Relaxed structures from a DFT study of the aqueous cleavage of the Zn-O bond of Zn(OH)(H2O)2-OZn(OH)(H2O)2 (a cluster model of an oxide of In, Ga, Zn or Sn, such as IGZO or ITO) by HCl; 3 further explicit waters, its parts already together

They can include metastable forms and fragments. Learned potentials proposed many of the starting structures.

The reactants' complex (1 Cl, 17 H, 10 O and 2 Zn atoms, singlet), relaxed in B3LYP-D4 in a continuum of water:
30
pbc="F F F"
O -0.416 3.06 -0.362
Zn 0.455 1.281 -0.79
O -0.309 0.202 -2.194
O 2.379 1.776 -1.223
O 0.338 0.217 0.875
Zn -1.375 -0.765 1.076
O -0.99 -2.578 1.993
O -2.762 0.28 1.869
O -1.611 -1.492 -0.809
Cl 0.071 -4.121 -0.435
O 3.636 -0.515 -1.472
O -2.596 2.737 1.02
O 2.131 -1.797 0.356
H -0.642 3.601 -1.135
H -0.85 0.718 -2.809
H -0.593 -3.201 1.325
H 2.926 0.935 -1.341
H 2.829 2.303 -0.543
H 0.571 0.729 1.664
H -3.637 -0.117 1.747
H -1.27 2.955 0.177
H -1.125 -0.841 -1.45
H -1.129 -2.351 -0.875
H -0.355 -2.531 2.726
H 3.09 -1.075 -0.853
H 3.486 -0.885 -2.356
H -2.69 1.785 1.364
H -2.619 3.303 1.806
H 1.495 -1.077 0.595
H 1.561 -2.538 0.056

The products' complex (1 Cl, 17 H, 10 O and 2 Zn atoms, singlet), relaxed in B3LYP-D4 in a continuum of water:
30
pbc="F F F"
O -3.06 -0.492 -0.625
Zn -1.357 -0.581 0.465
O 0.018 -1.584 -0.618
O -0.668 1.32 0.53
O -1.532 -1.196 2.276
Zn 2.216 -0.626 1.993
O 1.858 0.952 0.865
O 0.692 -0.642 3.404
O 1.764 -2.29 1.062
Cl 4.209 -0.542 3.105
O -2.576 0.576 -2.97
O 1.597 0.414 -1.691
O -0.476 2.071 -2.118
H -3.504 -1.347 -0.743
H 0.519 -0.947 -1.181
H -1.824 1.185 -2.753
H -0.715 1.735 -0.363
H 0.337 1.253 0.723
H 2.382 1.721 1.129
H -0.22 -0.872 2.976
H 0.573 0.21 3.851
H 0.746 -1.937 0.047
H 2.539 -2.684 0.638
H -1.681 -2.152 2.321
H -3.29 1.15 -3.287
H -2.928 -0.104 -1.548
H 1.84 0.646 -0.74
H 2.427 0.267 -2.168
H 0.366 1.545 -2.128
H -0.254 2.953 -2.452

An intermediate (1 Cl, 17 H, 10 O and 2 Zn atoms, singlet), relaxed in B3LYP-D4 in a continuum of water:
30
pbc="F F F"
O 0.617 1.552 -0.663
Zn -1.273 0.874 -0.227
O -1.992 2.557 0.709
O -2.235 0.189 -1.738
O -1.016 -0.343 1.292
Zn 0.844 -0.573 1.961
O 1.68 -1.806 0.518
O -0.276 -3.437 -0.369
O 1.555 1.234 1.727
Cl 1.053 -1.632 3.954
O -0.228 2.961 2.616
O -0.698 -1.766 -2.491
O 1.675 -0.592 -1.947
H 1.11 1.519 0.223
H -1.345 2.804 1.444
H -2.057 3.334 0.132
H -1.343 -1.009 -2.27
H -2.341 0.862 -2.426
H 0.993 -2.485 0.271
H 1.832 -1.326 -0.333
H -0.523 -2.878 -1.148
H 1.068 0.873 -1.225
H 2.485 1.341 1.971
H 0.87 -1.057 -2.297
H 0.514 2.344 2.325
H 0.161 3.848 2.63
H -0.974 -2.128 -3.345
H -1.056 -3.429 0.207
H -1.446 -1.197 1.142
H 2.347 -0.632 -2.643

An intermediate (1 Cl, 17 H, 10 O and 2 Zn atoms, singlet), relaxed in B3LYP-D4 in a continuum of water:
30
pbc="F F F"
O -1.695 -1.335 -2.215
Zn 0.064 -0.742 -1.779
O 0.66 -1.631 -0.047
O 1.616 -0.417 -2.888
O 0.006 1.281 -0.972
Zn 1.853 1.751 -0.025
O 3.022 1.208 -1.592
O -3.159 -0.895 -0.036
O 1.819 0.301 1.256
Cl 1.972 3.927 0.487
O -1.871 1.373 0.719
O -1.346 -2.047 1.781
O -0.355 0.305 2.738
H -2.015 -0.935 -3.036
H 1.188 -0.956 0.494
H -0.082 -1.902 0.547
H -1.039 -1.269 2.309
H 2.494 0.517 -2.185
H 3.277 1.942 -2.171
H 2.081 -1.234 -3.121
H -2.43 0.593 0.455
H -2.664 -1.059 -0.893
H 2.672 0.146 1.687
H 0.538 0.34 2.273
H -0.783 1.356 -0.29
H -1.408 1.079 1.54
H -1.338 -2.807 2.382
H -2.674 -1.433 0.623
H -0.187 1.917 -1.681
H -0.216 0.626 3.641
